Relaxed structures: GaP/GaAs0.0625P0.9375 on GaP(001)

Each layer is strained to the substrate's lattice, and an alloy is one quasirandom cell.

A superlattice of the two layers (As2Ga48P46), relaxed in r2SCAN:
96
Lattice="7.6863 0 0 0 7.6863 0 0 0 32.6868" pbc="T T T"
Ga -0.001 0 0.677
Ga 3.844 0 0.677
Ga 3.853 3.843 0.69
Ga 7.677 3.843 0.69
P 1.922 0 2.036
P 5.765 0 2.039
P 1.922 3.843 2.038
P 5.765 3.843 2.056
Ga 1.922 1.921 3.397
Ga 5.765 1.919 3.403
Ga 1.922 5.765 3.397
Ga 5.765 5.767 3.403
P 0.001 1.92 4.758
P 3.842 1.92 4.758
P 0.001 5.766 4.758
P 3.842 5.766 4.758
Ga 0.001 0 6.117
Ga 3.842 0 6.117
Ga 0 3.843 6.115
Ga 3.843 3.843 6.115
P 1.922 0 7.474
P 5.765 0 7.474
P 1.922 3.843 7.473
P 5.765 3.843 7.473
Ga 1.922 1.921 8.83
Ga 5.765 1.921 8.832
Ga 1.922 5.765 8.83
Ga 5.765 5.765 8.832
P 0.001 1.92 10.188
P 3.842 1.92 10.188
P 0.001 5.766 10.188
P 3.842 5.766 10.188
Ga 0.001 0 11.547
Ga 3.843 0 11.547
Ga 0.003 3.843 11.542
Ga 3.84 3.843 11.542
P 1.922 0 12.908
P 5.765 0 12.905
P 1.922 3.843 12.907
P 5.765 3.843 12.888
Ga 1.922 1.922 14.266
Ga 5.765 1.931 14.251
Ga 1.922 5.764 14.266
Ga 5.765 5.755 14.251
P 3.851 1.931 15.618
P 7.678 1.931 15.618
P 3.851 5.756 15.618
P 7.678 5.756 15.618
Ga 3.886 0 16.955
Ga 7.644 0 16.955
Ga 3.846 3.843 16.996
Ga 7.684 3.843 16.996
As 1.922 0 18.358
P 5.765 0 18.357
P 1.922 3.843 18.359
P 5.765 3.843 18.359
Ga 5.765 1.923 19.721
Ga 5.765 5.763 19.721
Ga 1.922 1.963 19.758
Ga 1.922 5.723 19.758
P 3.851 1.928 21.098
P 7.679 1.928 21.098
P 3.851 5.758 21.098
P 7.679 5.758 21.098
Ga 0 0 22.452
Ga 3.843 0 22.452
Ga 3.85 3.843 22.461
Ga 7.679 3.843 22.461
P 1.922 0 23.815
P 5.765 0 23.815
P 1.922 3.843 23.815
P 5.765 3.843 23.815
Ga 1.922 1.922 25.178
Ga 5.765 1.929 25.169
Ga 1.922 5.765 25.178
Ga 5.765 5.758 25.169
P 3.85 1.929 26.532
P 7.68 1.929 26.532
P 3.85 5.757 26.532
P 7.68 5.757 26.532
Ga 3.885 0 27.871
Ga 7.644 0 27.871
Ga 3.845 3.843 27.908
Ga 7.685 3.843 27.908
As 1.922 0 29.272
P 5.765 0 29.272
P 1.922 3.843 29.272
P 5.765 3.843 29.271
Ga 5.765 1.924 30.635
Ga 5.765 5.762 30.635
Ga 1.922 1.964 30.673
Ga 1.922 5.722 30.673
P 3.852 1.93 32.012
P 7.677 1.93 32.012
P 3.852 5.757 32.012
P 7.677 5.757 32.012
